Relaxed structures from a DFT study of the fcc Ir(111) / 6.9 F atoms per nm² / fcc Ir(111) junction

They can include metastable forms and reference structures, such as a clean host or a free molecule. Learned potentials proposed many of the starting structures, and made any amorphous part.

The stack (F4Ir86), relaxed in r2SCAN under constraints:
90
Lattice="8.1564 0 0 -4.0782 7.0637 0 0 0 36" pbc="T T F"
Ir 0 1.57 6.5
Ir 2.719 1.57 6.5
Ir 5.438 1.57 6.5
Ir -1.359 3.924 6.5
Ir 1.359 3.924 6.5
Ir 4.078 3.924 6.5
Ir -2.719 6.279 6.5
Ir 0 6.279 6.5
Ir 2.719 6.279 6.5
Ir 1.359 0.785 8.72
Ir 4.078 0.785 8.72
Ir 6.797 0.785 8.72
Ir 0 3.139 8.72
Ir 2.719 3.139 8.72
Ir 5.438 3.139 8.72
Ir -1.359 5.494 8.72
Ir 1.359 5.494 8.72
Ir 4.078 5.494 8.72
Ir 2.717 0.003 10.915
Ir 6.796 2.349 10.943
Ir 1.364 2.353 10.906
Ir 4.07 2.353 10.905
Ir 0.001 4.705 10.914
Ir 2.717 4.711 10.93
Ir 5.434 4.704 10.914
Ir -4.072 7.058 10.934
Ir 1.351 7.057 10.934
Ir -1.362 3.936 13.131
Ir -2.73 6.281 13.144
Ir 0.006 6.281 13.144
Ir 2.716 6.285 13.124
Ir 0.004 1.568 13.152
Ir 2.716 1.56 13.168
Ir 5.43 1.567 13.153
Ir 1.373 3.911 13.154
Ir 4.059 3.911 13.153
Ir -0.032 3.185 15.26
Ir 5.464 3.186 15.26
Ir -1.361 5.539 15.279
Ir 1.347 0.764 15.403
Ir 4.083 0.763 15.403
Ir 6.793 0.816 15.396
Ir 1.372 5.482 15.369
Ir 4.059 5.481 15.368
Ir 2.717 3.098 15.48
F -0.227 3.279 17.293
F 5.656 3.282 17.294
Ir 1.47 7.052 17.501
Ir 3.963 7.051 17.5
Ir 2.715 4.618 17.622
Ir 1.471 2.163 17.756
Ir 3.958 2.161 17.755
F -2.499 5.93 17.955
F -0.223 5.927 17.956
Ir 2.715 6.111 19.774
Ir 2.716 1.317 19.862
Ir 0.002 1.39 19.855
Ir 5.43 1.392 19.854
Ir 1.365 3.742 19.893
Ir 4.067 3.742 19.894
Ir -1.363 3.672 19.989
Ir -2.683 6.026 19.997
Ir -0.042 6.024 19.997
Ir 1.361 2.139 22.125
Ir 4.069 2.14 22.122
Ir 6.793 2.121 22.12
Ir 0.008 4.483 22.128
Ir 2.716 4.504 22.108
Ir 5.422 4.481 22.127
Ir 1.363 6.848 22.111
Ir 4.068 6.848 22.11
Ir -1.363 6.866 22.116
Ir 1.358 0.572 24.312
Ir 4.076 0.572 24.312
Ir 6.795 0.572 24.312
Ir -0.002 2.927 24.312
Ir 2.717 2.927 24.312
Ir 5.436 2.927 24.312
Ir -1.361 5.281 24.312
Ir 1.358 5.281 24.312
Ir 4.076 5.281 24.312
Ir -0.002 1.357 26.532
Ir 2.717 1.357 26.532
Ir 5.436 1.357 26.532
Ir -1.361 3.711 26.532
Ir 1.358 3.711 26.532
Ir 4.076 3.711 26.532
Ir -2.721 6.066 26.532
Ir -0.002 6.066 26.532
Ir 2.717 6.066 26.532

The stack (F4Ir86), relaxed in r2SCAN under constraints:
90
Lattice="8.1564 0 0 -4.0782 7.0637 0 0 0 36" pbc="T T F"
Ir 0 1.57 6.5
Ir 2.719 1.57 6.5
Ir 5.438 1.57 6.5
Ir -1.359 3.924 6.5
Ir 1.359 3.924 6.5
Ir 4.078 3.924 6.5
Ir -2.719 6.279 6.5
Ir 0 6.279 6.5
Ir 2.719 6.279 6.5
Ir 1.359 0.785 8.72
Ir 4.078 0.785 8.72
Ir 6.797 0.785 8.72
Ir 0 3.139 8.72
Ir 2.719 3.139 8.72
Ir 5.438 3.139 8.72
Ir -1.359 5.494 8.72
Ir 1.359 5.494 8.72
Ir 4.078 5.494 8.72
Ir 2.714 0.001 10.907
Ir 5.437 0 10.924
Ir -1.353 2.348 10.929
Ir 1.359 2.357 10.913
Ir 4.076 2.352 10.932
Ir -2.718 4.71 10.932
Ir -0.004 4.708 10.925
Ir 2.718 4.708 10.929
Ir 4.075 7.061 10.914
Ir -0.023 1.579 13.141
Ir 2.709 1.586 13.134
Ir 1.353 3.925 13.141
Ir -2.741 6.275 13.134
Ir 0.012 6.269 13.143
Ir 2.713 6.279 13.142
Ir 5.439 1.577 13.154
Ir -1.368 3.914 13.154
Ir 4.089 3.915 13.156
Ir 1.324 0.801 15.273
Ir 4.02 0.769 15.26
Ir -1.378 5.546 15.26
Ir 6.825 0.766 15.405
Ir 0.024 3.121 15.404
Ir 2.75 3.13 15.357
Ir 1.326 5.508 15.384
Ir 4.099 5.467 15.359
Ir 5.478 3.112 15.482
F 3.848 0.656 17.295
F -1.363 5.748 17.295
Ir 1.436 4.008 17.495
Ir 2.679 6.163 17.496
Ir 4.175 3.863 17.624
Ir 5.669 1.563 17.755
Ir -1.24 3.719 17.754
F 0.418 0.011 17.955
F 1.556 1.978 17.954
Ir 2.869 4.622 19.772
Ir -1.147 2.228 19.858
Ir 4.256 2.263 19.887
Ir -2.554 4.596 19.886
Ir 0.158 4.603 19.854
Ir 1.525 6.975 19.852
Ir 1.567 2.198 19.994
Ir -1.138 6.932 19.979
Ir -3.839 6.957 19.995
Ir 1.552 0.671 22.13
Ir 4.269 0.682 22.12
Ir 6.977 0.674 22.11
Ir 0.183 3.032 22.109
Ir 5.625 3.027 22.138
Ir 2.898 3.05 22.106
Ir -1.18 5.373 22.121
Ir 1.533 5.389 22.091
Ir 4.24 5.377 22.106
Ir 0.183 1.461 24.311
Ir 2.902 1.461 24.311
Ir 5.621 1.461 24.311
Ir -1.176 3.816 24.311
Ir 1.542 3.816 24.311
Ir 4.261 3.816 24.311
Ir -2.536 6.171 24.311
Ir 0.183 6.171 24.311
Ir 2.902 6.171 24.311
Ir -1.176 2.246 26.531
Ir 1.542 2.246 26.531
Ir 4.261 2.246 26.531
Ir -2.536 4.601 26.531
Ir 0.183 4.601 26.531
Ir 2.902 4.601 26.531
Ir -3.895 6.955 26.531
Ir -1.176 6.955 26.531
Ir 1.542 6.955 26.531

The stack (F4Ir86), relaxed in r2SCAN under constraints:
90
Lattice="8.1564 0 0 -4.0782 7.0637 0 0 0 36" pbc="T T F"
Ir 0 1.57 6.5
Ir 2.719 1.57 6.5
Ir 5.438 1.57 6.5
Ir -1.359 3.924 6.5
Ir 1.359 3.924 6.5
Ir 4.078 3.924 6.5
Ir -2.719 6.279 6.5
Ir 0 6.279 6.5
Ir 2.719 6.279 6.5
Ir 1.359 0.785 8.72
Ir 4.078 0.785 8.72
Ir 6.797 0.785 8.72
Ir 0 3.139 8.72
Ir 2.719 3.139 8.72
Ir 5.438 3.139 8.72
Ir -1.359 5.494 8.72
Ir 1.359 5.494 8.72
Ir 4.078 5.494 8.72
Ir 2.712 0 10.914
Ir 1.354 2.358 10.942
Ir 4.074 2.359 10.913
Ir 6.786 2.353 10.934
Ir -2.718 4.708 10.93
Ir -0.003 4.718 10.934
Ir 2.719 4.716 10.907
Ir 1.36 7.062 10.915
Ir 4.072 7.058 10.906
Ir 2.726 1.564 13.13
Ir 5.442 1.576 13.143
Ir -1.356 3.921 13.124
Ir -0.005 6.27 13.142
Ir -0.008 1.568 13.153
Ir 1.358 3.929 13.153
Ir 4.072 3.944 13.154
Ir -2.74 6.271 13.154
Ir 2.707 6.284 13.168
Ir 1.411 0.788 15.261
Ir 4.114 0.763 15.279
Ir 2.74 3.091 15.261
Ir 6.777 0.807 15.399
Ir 0.022 3.125 15.401
Ir 5.431 3.159 15.367
Ir -1.382 5.488 15.366
Ir 1.329 5.496 15.399
Ir 4.038 5.517 15.468
F 1.594 0.906 17.294
F 2.725 2.873 17.294
Ir -1.323 2.464 17.51
Ir -0.08 4.622 17.509
Ir 5.343 4.761 17.624
Ir 2.604 4.905 17.744
Ir 3.849 7.061 17.744
F 5.009 1.556 17.95
F -0.203 6.655 17.95
Ir -1.512 4.007 19.783
Ir -0.166 1.651 19.854
Ir 1.202 4.026 19.855
Ir 3.91 4.032 19.885
Ir -2.898 6.368 19.886
Ir 2.504 6.4 19.85
Ir 2.494 1.697 19.977
Ir 5.196 1.671 19.99
Ir -0.209 6.433 19.99
Ir 1.165 0.884 22.119
Ir 3.882 0.896 22.128
Ir 6.613 0.892 22.107
Ir -0.178 3.241 22.088
Ir 2.536 3.257 22.119
Ir 5.27 3.253 22.103
Ir -1.542 5.58 22.104
Ir 1.173 5.598 22.107
Ir 3.886 5.604 22.136
Ir 2.532 0.105 24.309
Ir 5.25 0.105 24.309
Ir 7.969 0.105 24.309
Ir 1.172 2.46 24.309
Ir 3.891 2.46 24.309
Ir 6.61 2.46 24.309
Ir -0.187 4.814 24.309
Ir 2.532 4.814 24.309
Ir 5.25 4.814 24.309
Ir -0.187 1.675 26.528
Ir 2.532 1.675 26.528
Ir 5.25 1.675 26.528
Ir -1.547 4.03 26.528
Ir 1.172 4.03 26.528
Ir 3.891 4.03 26.528
Ir -2.906 6.384 26.528
Ir -0.187 6.384 26.528
Ir 2.532 6.384 26.528

The stack (F4Ir87), relaxed in r2SCAN under constraints:
91
Lattice="8.1564 0 0 -4.0782 7.0637 0 0 0 36" pbc="T T F"
Ir 0 1.57 6.5
Ir 2.719 1.57 6.5
Ir 5.438 1.57 6.5
Ir -1.359 3.924 6.5
Ir 1.359 3.924 6.5
Ir 4.078 3.924 6.5
Ir -2.719 6.279 6.5
Ir 0 6.279 6.5
Ir 2.719 6.279 6.5
Ir 1.359 0.785 8.72
Ir 4.078 0.785 8.72
Ir 6.797 0.785 8.72
Ir 0 3.139 8.72
Ir 2.719 3.139 8.72
Ir 5.438 3.139 8.72
Ir -1.359 5.494 8.72
Ir 1.359 5.494 8.72
Ir 4.078 5.494 8.72
Ir 5.441 0 10.929
Ir 1.386 2.345 10.898
Ir 6.77 2.339 10.904
Ir 4.08 2.358 10.929
Ir 0.005 4.737 10.898
Ir 2.729 4.715 10.925
Ir 5.425 4.713 10.915
Ir -1.364 7.061 10.933
Ir 4.076 7.051 10.915
Ir 0.004 1.592 12.984
Ir -1.338 3.916 12.984
Ir 1.34 3.913 13.01
Ir 2.735 1.562 13.186
Ir 5.425 1.562 13.197
Ir -2.71 6.284 13.247
Ir 0.002 6.297 13.186
Ir 4.077 3.898 13.259
Ir 2.695 6.291 13.259
F 0.147 1.783 14.988
F -1.101 3.945 14.988
F 1.128 3.791 15.063
Ir 3.993 2.334 15.442
Ir 1.299 6.999 15.442
Ir -1.365 7.06 15.452
Ir 2.785 4.747 15.579
Ir 5.332 4.765 15.557
Ir 4.074 6.944 15.557
F -1.354 2.358 16.479
Ir 4.06 0.774 17.624
Ir 1.348 0.793 17.702
Ir 2.682 3.102 17.714
Ir -1.358 5.48 17.702
Ir 1.309 5.48 17.714
Ir 6.784 0.655 17.751
Ir 0.092 3.192 17.832
Ir 5.319 3.193 17.751
Ir 4.076 5.492 17.769
Ir 2.713 1.554 19.939
Ir 5.431 1.565 19.935
Ir 4.075 3.912 19.943
Ir -2.713 6.282 19.948
Ir -0.016 6.281 19.939
Ir 2.707 6.282 19.943
Ir -0.008 1.571 19.954
Ir -1.362 3.916 19.954
Ir 1.351 3.919 19.954
Ir 5.426 4.705 22.148
Ir 4.07 7.055 22.148
Ir 4.066 2.349 22.18
Ir 6.786 2.348 22.177
Ir 1.355 2.352 22.178
Ir -0.004 4.705 22.178
Ir 2.713 4.705 22.183
Ir -1.362 7.062 22.184
Ir 1.349 7.055 22.18
Ir 1.353 0.781 24.373
Ir 4.072 0.781 24.373
Ir 6.79 0.781 24.373
Ir -0.007 3.135 24.373
Ir 2.712 3.135 24.373
Ir 5.431 3.135 24.373
Ir -1.366 5.49 24.373
Ir 1.353 5.49 24.373
Ir 4.072 5.49 24.373
Ir -0.007 1.565 26.593
Ir 2.712 1.565 26.593
Ir 5.431 1.565 26.593
Ir -1.366 3.92 26.593
Ir 1.353 3.92 26.593
Ir 4.072 3.92 26.593
Ir -2.725 6.275 26.593
Ir -0.007 6.275 26.593
Ir 2.712 6.275 26.593

The stack (F4Ir87), relaxed in r2SCAN under constraints:
91
Lattice="8.1564 0 0 -4.0782 7.0637 0 0 0 36" pbc="T T F"
Ir 0 1.57 6.5
Ir 2.719 1.57 6.5
Ir 5.438 1.57 6.5
Ir -1.359 3.924 6.5
Ir 1.359 3.924 6.5
Ir 4.078 3.924 6.5
Ir -2.719 6.279 6.5
Ir 0 6.279 6.5
Ir 2.719 6.279 6.5
Ir 1.359 0.785 8.72
Ir 4.078 0.785 8.72
Ir 6.797 0.785 8.72
Ir 0 3.139 8.72
Ir 2.719 3.139 8.72
Ir 5.438 3.139 8.72
Ir -1.359 5.494 8.72
Ir 1.359 5.494 8.72
Ir 4.078 5.494 8.72
Ir 0.005 0.003 10.912
Ir 2.71 0.006 10.927
Ir 5.436 0.014 10.919
Ir 1.36 2.344 10.927
Ir 4.076 2.353 10.931
Ir 6.795 2.357 10.909
Ir -0.013 4.702 10.909
Ir 2.73 4.701 10.919
Ir 5.439 4.706 10.909
Ir -1.26 3.982 13.043
Ir 5.433 1.443 13.123
Ir 3.966 3.984 13.123
Ir 2.725 6.282 13.11
Ir -0.006 1.584 13.167
Ir 2.71 1.565 13.235
Ir 1.328 3.893 13.157
Ir -2.709 6.267 13.167
Ir -0.043 6.267 13.157
F 5.448 3.145 14.387
Ir 6.801 0.666 15.326
Ir 1.434 5.537 15.306
Ir 3.977 5.557 15.326
Ir 4.024 0.722 15.427
Ir 1.363 0.787 15.418
Ir 2.638 3.124 15.427
F -0.229 4.577 15.801
F -1.207 2.577 15.873
F -2.45 4.73 15.873
Ir 0.011 0.006 17.627
Ir 5.416 0.015 17.619
Ir 2.721 4.682 17.619
Ir 2.724 0.031 17.669
Ir 1.389 2.344 17.669
Ir 4.058 2.343 17.655
Ir -0.026 4.694 17.848
Ir -1.356 2.384 17.871
Ir -2.692 4.697 17.871
Ir 0.01 1.548 19.935
Ir 5.423 1.55 19.923
Ir 1.376 3.922 19.926
Ir 4.054 3.921 19.923
Ir -2.733 6.298 19.935
Ir 0.007 6.294 19.926
Ir 2.716 6.277 19.886
Ir 2.716 1.568 19.952
Ir -1.361 3.923 19.981
Ir 1.357 0.784 22.157
Ir 4.07 0.783 22.159
Ir 6.789 0.777 22.161
Ir -0.001 3.136 22.168
Ir 2.713 3.133 22.159
Ir 5.429 3.134 22.162
Ir -1.363 5.495 22.168
Ir 1.358 5.493 22.158
Ir 4.068 5.491 22.161
Ir 1.353 2.351 24.361
Ir 4.072 2.351 24.361
Ir 6.791 2.351 24.361
Ir -0.006 4.705 24.361
Ir 2.712 4.705 24.361
Ir 5.431 4.705 24.361
Ir -1.366 7.06 24.361
Ir 1.353 7.06 24.361
Ir 4.072 7.06 24.361
Ir -0.006 1.566 26.581
Ir 2.712 1.566 26.581
Ir 5.431 1.566 26.581
Ir -1.366 3.921 26.581
Ir 1.353 3.921 26.581
Ir 4.072 3.921 26.581
Ir -2.725 6.275 26.581
Ir -0.006 6.275 26.581
Ir 2.712 6.275 26.581

The stack (F4Ir87), relaxed in r2SCAN under constraints:
91
Lattice="8.1564 0 0 -4.0782 7.0637 0 0 0 36" pbc="T T F"
Ir 0 1.57 6.5
Ir 2.719 1.57 6.5
Ir 5.438 1.57 6.5
Ir -1.359 3.924 6.5
Ir 1.359 3.924 6.5
Ir 4.078 3.924 6.5
Ir -2.719 6.279 6.5
Ir 0 6.279 6.5
Ir 2.719 6.279 6.5
Ir 1.359 0.785 8.72
Ir 4.078 0.785 8.72
Ir 6.797 0.785 8.72
Ir 0 3.139 8.72
Ir 2.719 3.139 8.72
Ir 5.438 3.139 8.72
Ir -1.359 5.494 8.72
Ir 1.359 5.494 8.72
Ir 4.078 5.494 8.72
Ir 2.721 0.001 10.915
Ir 5.438 0 10.91
Ir 8.152 0.001 10.945
Ir 4.074 2.35 10.913
Ir 6.795 2.35 10.945
Ir 1.364 2.357 10.909
Ir 0.002 4.711 10.915
Ir 2.713 4.708 10.913
Ir 5.433 4.706 10.916
Ir 0.012 1.577 13.146
Ir -1.36 3.93 13.14
Ir -2.714 6.275 13.14
Ir -0.002 6.277 13.139
Ir 2.709 1.576 13.154
Ir 5.432 1.577 13.151
Ir 1.36 3.912 13.154
Ir 4.078 3.924 13.158
Ir 2.722 6.27 13.151
Ir 6.802 0.787 15.325
Ir 5.432 3.014 15.342
Ir -1.261 5.551 15.261
Ir 3.966 5.551 15.342
Ir 1.368 0.775 15.391
Ir 4.035 0.775 15.38
Ir -0.005 3.151 15.391
Ir 1.33 5.461 15.38
Ir 2.707 3.132 15.469
F -2.706 4.716 16.614
Ir 5.511 0.042 17.514
Ir 8.058 0.06 17.537
Ir 6.8 2.239 17.537
Ir 1.361 2.355 17.642
Ir 4.025 2.294 17.651
Ir 2.64 4.693 17.651
F -0.224 6.149 18.031
F -1.206 4.141 18.106
F -2.454 6.303 18.106
Ir 0.016 1.579 19.847
Ir 5.421 1.585 19.834
Ir 2.724 6.256 19.834
Ir 2.728 1.592 19.907
Ir 1.383 3.921 19.907
Ir 4.072 3.921 19.896
Ir -1.349 3.95 20.11
Ir -2.691 6.275 20.11
Ir -0.013 6.271 20.084
Ir -0.005 0.008 22.179
Ir 2.731 0.032 22.195
Ir 5.455 0.009 22.169
Ir -1.355 2.346 22.179
Ir 1.362 2.356 22.16
Ir 4.089 2.358 22.165
Ir 0.034 4.703 22.195
Ir 2.728 4.716 22.165
Ir 5.418 4.697 22.19
Ir 1.367 0.789 24.373
Ir 4.086 0.789 24.373
Ir 6.805 0.789 24.373
Ir 0.008 3.143 24.373
Ir 2.726 3.143 24.373
Ir 5.445 3.143 24.373
Ir -1.352 5.498 24.373
Ir 1.367 5.498 24.373
Ir 4.086 5.498 24.373
Ir 0.008 1.574 26.593
Ir 2.726 1.574 26.593
Ir 5.445 1.574 26.593
Ir -1.352 3.928 26.593
Ir 1.367 3.928 26.593
Ir 4.086 3.928 26.593
Ir -2.711 6.283 26.593
Ir 0.008 6.283 26.593
Ir 2.726 6.283 26.593

The stack (F4Ir87), relaxed in r2SCAN under constraints:
91
Lattice="8.1564 0 0 -4.0782 7.0637 0 0 0 36" pbc="T T F"
Ir 0 1.57 6.5
Ir 2.719 1.57 6.5
Ir 5.438 1.57 6.5
Ir -1.359 3.924 6.5
Ir 1.359 3.924 6.5
Ir 4.078 3.924 6.5
Ir -2.719 6.279 6.5
Ir 0 6.279 6.5
Ir 2.719 6.279 6.5
Ir 1.359 0.785 8.72
Ir 4.078 0.785 8.72
Ir 6.797 0.785 8.72
Ir 0 3.139 8.72
Ir 2.719 3.139 8.72
Ir 5.438 3.139 8.72
Ir -1.359 5.494 8.72
Ir 1.359 5.494 8.72
Ir 4.078 5.494 8.72
Ir 2.721 0.002 10.913
Ir 5.436 0.002 10.924
Ir 8.151 0.002 10.913
Ir 1.357 2.358 10.923
Ir 4.079 2.351 10.922
Ir 6.793 2.352 10.922
Ir 0.001 4.703 10.92
Ir 2.714 4.703 10.92
Ir 5.436 4.704 10.918
Ir 5.435 1.569 13.129
Ir -2.722 6.28 13.1
Ir 0.021 6.28 13.146
Ir 2.691 6.279 13.147
Ir -0.012 1.586 13.154
Ir 2.726 1.585 13.155
Ir -1.352 3.905 13.157
Ir 1.356 3.923 13.195
Ir 4.065 3.905 13.158
Ir 1.357 0.758 15.233
Ir -1.386 5.515 15.209
Ir 4.099 5.514 15.21
Ir 4.099 0.806 15.412
Ir 6.77 0.807 15.411
Ir 5.434 3.117 15.426
Ir -0.029 3.13 15.462
Ir 2.742 3.133 15.461
Ir 1.357 5.508 15.455
F -1.484 5.733 17.208
F 4.191 5.736 17.208
F 1.355 0.52 17.279
Ir 5.428 0.004 17.662
Ir 4.045 2.274 17.654
Ir 6.82 2.274 17.654
Ir 1.355 2.441 17.773
Ir 0.1 4.652 17.755
Ir 2.608 4.653 17.755
F 5.431 4.716 18.694
Ir 5.432 1.559 19.846
Ir -0.017 1.527 19.925
Ir 2.724 1.525 19.924
Ir -0.021 6.28 19.913
Ir 2.73 6.278 19.915
Ir -1.256 3.857 19.959
Ir 1.354 3.928 19.972
Ir 3.964 3.857 19.956
Ir -2.724 6.393 20.039
Ir 1.353 0.768 22.172
Ir 4.082 0.779 22.152
Ir 6.78 0.778 22.153
Ir -0.018 3.142 22.162
Ir 2.727 3.142 22.162
Ir 5.432 3.133 22.15
Ir -1.368 5.49 22.173
Ir 1.353 5.495 22.169
Ir 4.075 5.491 22.172
Ir 1.352 2.349 24.361
Ir 4.071 2.349 24.361
Ir 6.79 2.349 24.361
Ir -0.007 4.704 24.361
Ir 2.711 4.704 24.361
Ir 5.43 4.704 24.361
Ir -1.367 7.058 24.361
Ir 1.352 7.058 24.361
Ir 4.071 7.058 24.361
Ir -0.007 1.564 26.581
Ir 2.711 1.564 26.581
Ir 5.43 1.564 26.581
Ir -1.367 3.919 26.581
Ir 1.352 3.919 26.581
Ir 4.071 3.919 26.581
Ir -2.726 6.273 26.581
Ir -0.007 6.273 26.581
Ir 2.711 6.273 26.581

The stack (F4Ir87), relaxed in r2SCAN under constraints:
91
Lattice="8.1564 0 0 -4.0782 7.0637 0 0 0 36" pbc="T T F"
Ir 0 1.57 6.5
Ir 2.719 1.57 6.5
Ir 5.438 1.57 6.5
Ir -1.359 3.924 6.5
Ir 1.359 3.924 6.5
Ir 4.078 3.924 6.5
Ir -2.719 6.279 6.5
Ir 0 6.279 6.5
Ir 2.719 6.279 6.5
Ir 1.359 0.785 8.72
Ir 4.078 0.785 8.72
Ir 6.797 0.785 8.72
Ir 0 3.139 8.72
Ir 2.719 3.139 8.72
Ir 5.438 3.139 8.72
Ir -1.359 5.494 8.72
Ir 1.359 5.494 8.72
Ir 4.078 5.494 8.72
Ir -1.352 2.349 10.927
Ir 1.359 2.353 10.921
Ir 4.083 2.351 10.914
Ir -2.716 4.703 10.914
Ir 0.005 4.705 10.93
Ir 2.719 4.71 10.92
Ir -4.077 7.063 10.924
Ir -1.355 7.063 10.914
Ir 1.367 7.058 10.926
Ir 2.696 1.576 13.143
Ir -1.35 3.921 13.138
Ir 4.059 3.936 13.143
Ir -2.738 6.287 13.14
Ir 0.005 6.268 13.138
Ir -0.011 1.566 13.161
Ir 5.435 1.567 13.155
Ir 1.345 3.93 13.155
Ir 2.713 6.286 13.161
Ir 4.044 0.791 15.247
Ir 5.412 3.159 15.246
Ir 2.683 3.156 15.309
Ir -1.397 5.51 15.258
Ir 1.371 0.776 15.39
Ir -0.023 3.145 15.447
Ir 1.342 5.505 15.446
Ir 4.089 5.484 15.389
Ir 6.765 0.799 15.456
F 3.936 0.531 17.283
F 5.583 3.379 17.281
F -1.454 5.541 17.328
Ir -3.874 6.941 17.65
Ir 1.522 2.173 17.674
F 3.571 2.643 17.702
Ir 2.954 4.653 17.675
Ir -1.022 2.168 17.785
Ir 0.299 4.534 17.798
Ir 1.684 6.859 17.784
Ir 0.286 1.392 19.931
Ir 1.656 3.748 19.919
Ir -2.449 6.12 19.948
Ir 3.01 6.113 19.931
Ir 2.974 1.38 20
Ir 5.682 1.423 19.959
Ir -1.11 3.776 19.963
Ir 4.366 3.792 20
Ir 0.247 6.127 19.963
Ir 1.625 0.624 22.167
Ir 4.352 0.624 22.164
Ir 7.077 0.619 22.184
Ir 0.273 2.978 22.179
Ir 2.985 2.979 22.168
Ir 5.709 2.976 22.164
Ir -1.087 5.332 22.164
Ir 1.632 5.332 22.179
Ir 4.345 5.334 22.168
Ir -1.088 2.191 24.367
Ir 1.631 2.191 24.367
Ir 4.349 2.191 24.367
Ir -2.448 4.545 24.367
Ir 0.271 4.545 24.367
Ir 2.99 4.545 24.367
Ir -3.807 6.9 24.367
Ir -1.088 6.9 24.367
Ir 1.631 6.9 24.367
Ir 0.271 1.406 26.587
Ir 2.99 1.406 26.587
Ir 5.709 1.406 26.587
Ir -1.088 3.761 26.587
Ir 1.631 3.761 26.587
Ir 4.349 3.761 26.587
Ir -2.448 6.115 26.587
Ir 0.271 6.115 26.587
Ir 2.99 6.115 26.587

The stack (F4Ir86), relaxed in r2SCAN under constraints:
90
Lattice="8.1564 0 0 -4.0782 7.0637 0 0 0 36" pbc="T T F"
Ir 0 1.57 6.5
Ir 2.719 1.57 6.5
Ir 5.438 1.57 6.5
Ir -1.359 3.924 6.5
Ir 1.359 3.924 6.5
Ir 4.078 3.924 6.5
Ir -2.719 6.279 6.5
Ir 0 6.279 6.5
Ir 2.719 6.279 6.5
Ir 1.359 0.785 8.72
Ir 4.078 0.785 8.72
Ir 6.797 0.785 8.72
Ir 0 3.139 8.72
Ir 2.719 3.139 8.72
Ir 5.438 3.139 8.72
Ir -1.359 5.494 8.72
Ir 1.359 5.494 8.72
Ir 4.078 5.494 8.72
Ir 2.715 0.002 10.912
Ir 1.369 2.34 10.905
Ir 4.075 2.357 10.918
Ir 6.774 2.353 10.911
Ir -0.015 4.726 10.916
Ir 2.723 4.715 10.916
Ir 5.425 4.718 10.895
Ir 1.357 7.06 10.928
Ir 4.073 7.059 10.928
Ir -0.017 1.618 13.031
Ir 1.32 3.902 13
Ir -1.394 3.943 13.069
Ir 2.728 1.56 13.16
Ir 5.452 1.56 13.17
Ir 4.088 3.894 13.203
Ir -2.681 6.295 13.199
Ir 0.01 6.266 13.182
Ir 2.716 6.271 13.216
F 1.281 3.701 15.002
F -0.151 1.851 15.067
Ir 2.764 0.05 15.375
Ir 4.175 2.305 15.387
Ir -2.635 4.669 15.439
Ir 1.398 7.03 15.394
Ir 2.925 4.722 15.49
Ir 4.141 6.945 15.491
F -0.684 4.17 16
F 1.028 2.536 17.026
Ir 4.162 0.753 17.548
Ir -1.277 5.423 17.624
Ir 1.416 0.629 17.653
Ir 6.83 0.741 17.661
Ir 5.481 3.087 17.658
Ir 2.869 3.176 17.656
Ir 1.474 5.514 17.671
Ir 4.134 5.457 17.682
Ir 2.777 1.538 19.84
Ir 5.523 1.537 19.843
Ir 0.076 1.551 19.837
Ir -1.245 3.856 19.822
Ir 1.413 3.875 19.837
Ir -2.598 6.217 19.83
Ir 0.08 6.225 19.833
Ir 4.16 3.876 19.863
Ir 2.805 6.244 19.871
Ir -1.275 2.307 22.065
Ir 1.443 2.309 22.068
Ir 4.162 2.311 22.083
Ir -2.628 4.662 22.063
Ir 0.083 4.665 22.068
Ir 2.807 4.666 22.06
Ir -3.991 7.018 22.058
Ir -1.274 7.02 22.079
Ir 1.444 7.017 22.076
Ir 1.446 0.741 24.268
Ir 4.165 0.741 24.268
Ir 6.883 0.741 24.268
Ir 0.086 3.096 24.268
Ir 2.805 3.096 24.268
Ir 5.524 3.096 24.268
Ir -1.273 5.45 24.268
Ir 1.446 5.45 24.268
Ir 4.165 5.45 24.268
Ir 0.086 1.526 26.487
Ir 2.805 1.526 26.487
Ir 5.524 1.526 26.487
Ir -1.273 3.881 26.487
Ir 1.446 3.881 26.487
Ir 4.165 3.881 26.487
Ir -2.633 6.235 26.487
Ir 0.086 6.235 26.487
Ir 2.805 6.235 26.487
